Relaxed surfaces of MoTe2 (P63/mmc)

Miller indices refer to the conventional cell with roughly a = 3.5 Å, c = 14.4 Å. A slab's termination, or an adsorbate's site, needn't be the most stable one. Unless it was free, the lattice is the bulk crystal's, which may come from another functional.

A (0001) slab (2 Mo and 4 Te atoms), relaxed in r2SCAN+D4:
6
Lattice="3.5464 0 0 -1.7732 3.0713 0 0 0 25.2912" pbc="T T F"
Te 0 2.048 7.29
Mo 1.773 1.024 9.082
Te 0 2.048 10.874
Te 1.773 1.024 14.417
Mo 0 2.048 16.209
Te 1.773 1.024 18.001
